Relaxed structures: I4/mmm Ca2ZnN2(001) on R-3c GaF3(01-12)

2 cells of Ca2ZnN2(001) on 1 of GaF3(01-12), with [110] along [2-1-10]; the film is strained by +3.3% and −4.2% in the plane and +0.4% along its normal. The learned potential PET-MAD placed the film on the substrate, for up to three pairs of terminations. DFT then relaxed up to 6 Å on each side of the interface, with the rest of the substrate held and the rest of the film rigid, and the same atoms of each slab alone.

The interface (16 Ca, 36 F, 12 Ga, 16 N and 8 Zn atoms), relaxed in r2SCAN+rVV10:
88
Lattice="4.8291 0 0 0 5.2051 0 0 0 60.48" pbc="T T F"
F 1.796 4.509 7.016
F 3.488 2.786 8.234
F 4.035 0.238 8.292
Ga 2.459 4.38 8.625
Ga 4.826 1.753 8.963
F 1.561 0.807 9.229
F 0.973 3.287 9.24
F 3.027 4.224 10.489
F 4.108 1.61 10.648
F 0.891 5.069 11.849
F 1.517 2.462 11.854
Ga 2.425 4.059 12.295
Ga 0.007 1.45 12.371
F 3.293 0.453 12.812
F 3.95 3.056 12.812
F 0.657 1.268 14.097
F 1.757 3.871 14.097
F 3.293 2.083 15.382
F 3.95 4.686 15.382
Ga 0 1.087 15.863
Ga 2.415 3.69 15.863
F 1.536 0.091 16.343
F 0.879 2.693 16.343
F 4.172 0.906 17.628
F 3.072 3.508 17.628
F 1.536 1.721 18.913
F 0.879 4.324 18.913
Ga 0 0.725 19.394
Ga 2.415 3.327 19.394
F 3.95 2.331 19.875
F 3.293 4.934 19.875
F 0.657 0.543 21.16
F 1.757 3.146 21.16
F 3.293 1.359 22.445
F 3.95 3.961 22.445
Ga 4.822 0.359 22.948
Ga 2.412 2.965 22.892
F 0.901 1.951 23.423
F 1.518 4.547 23.428
F 3.141 2.792 24.644
F 4.167 0.197 24.757
F 1.46 1.03 26.019
F 0.817 3.548 26.049
Ga 2.414 2.606 26.319
Ga 4.775 5.191 26.566
F 3.236 4.128 27.053
F 3.758 1.557 27.159
F 0.704 5.041 28.205
Ca 3.663 2.278 30.333
Ca 1.218 4.9 30.374
N 1.24 2.312 30.708
N 3.633 4.918 30.772
Zn 1.242 2.308 32.521
Zn 3.634 4.905 32.57
N 1.233 2.302 34.353
N 3.646 4.903 34.395
Ca 3.647 2.3 34.57
Ca 1.23 4.903 34.57
Ca 1.231 2.301 36.763
Ca 3.646 4.903 36.763
N 3.646 2.3 36.982
N 1.231 4.902 36.982
Zn 3.646 2.3 38.807
Zn 1.231 4.902 38.807
N 3.647 2.301 40.632
N 1.232 4.903 40.632
Ca 1.232 2.301 40.851
Ca 3.646 4.904 40.851
Ca 3.646 2.301 43.053
Ca 1.231 4.903 43.053
N 1.231 2.3 43.272
N 3.646 4.902 43.272
Zn 1.231 2.3 45.097
Zn 3.646 4.902 45.097
N 1.232 2.301 46.922
N 3.647 4.903 46.922
Ca 3.646 2.301 47.141
Ca 1.232 4.904 47.141
Ca 1.232 2.301 49.315
Ca 3.647 4.904 49.315
N 3.647 2.296 49.528
N 1.232 4.899 49.528
Zn 3.648 2.304 51.348
Zn 1.233 4.906 51.348
N 3.648 2.307 53.174
N 1.233 4.909 53.174
Ca 1.235 2.308 53.432
Ca 3.65 4.91 53.432

The strained slab of I4/mmm Ca2ZnN2(001) alone (16 Ca, 16 N and 8 Zn atoms), relaxed in r2SCAN+rVV10:
40
Lattice="4.8291 0 0 0 5.2051 0 0 0 36" pbc="T T F"
Ca 3.658 2.296 6.535
Ca 1.244 4.899 6.535
N 1.243 2.296 6.764
N 3.658 4.899 6.764
Zn 1.243 2.294 8.59
Zn 3.658 4.897 8.59
N 1.243 2.292 10.411
N 3.658 4.894 10.411
Ca 3.658 2.293 10.635
Ca 1.243 4.896 10.635
Ca 1.243 2.293 12.811
Ca 3.658 4.896 12.811
N 3.658 2.292 13.03
N 1.243 4.895 13.03
Zn 3.658 2.292 14.855
Zn 1.243 4.895 14.855
N 3.658 2.293 16.68
N 1.244 4.896 16.68
Ca 1.244 2.294 16.899
Ca 3.658 4.896 16.899
Ca 3.658 2.293 19.101
Ca 1.243 4.896 19.101
N 1.243 2.292 19.321
N 3.658 4.895 19.321
Zn 1.243 2.292 21.146
Zn 3.658 4.895 21.146
N 1.244 2.293 22.971
N 3.658 4.896 22.971
Ca 3.658 2.294 23.19
Ca 1.244 4.896 23.19
Ca 1.244 2.294 25.363
Ca 3.659 4.896 25.363
N 3.659 2.289 25.576
N 1.244 4.892 25.576
Zn 3.659 2.296 27.396
Zn 1.245 4.899 27.396
N 3.659 2.299 29.223
N 1.245 4.902 29.223
Ca 1.247 2.301 29.48
Ca 3.661 4.903 29.48
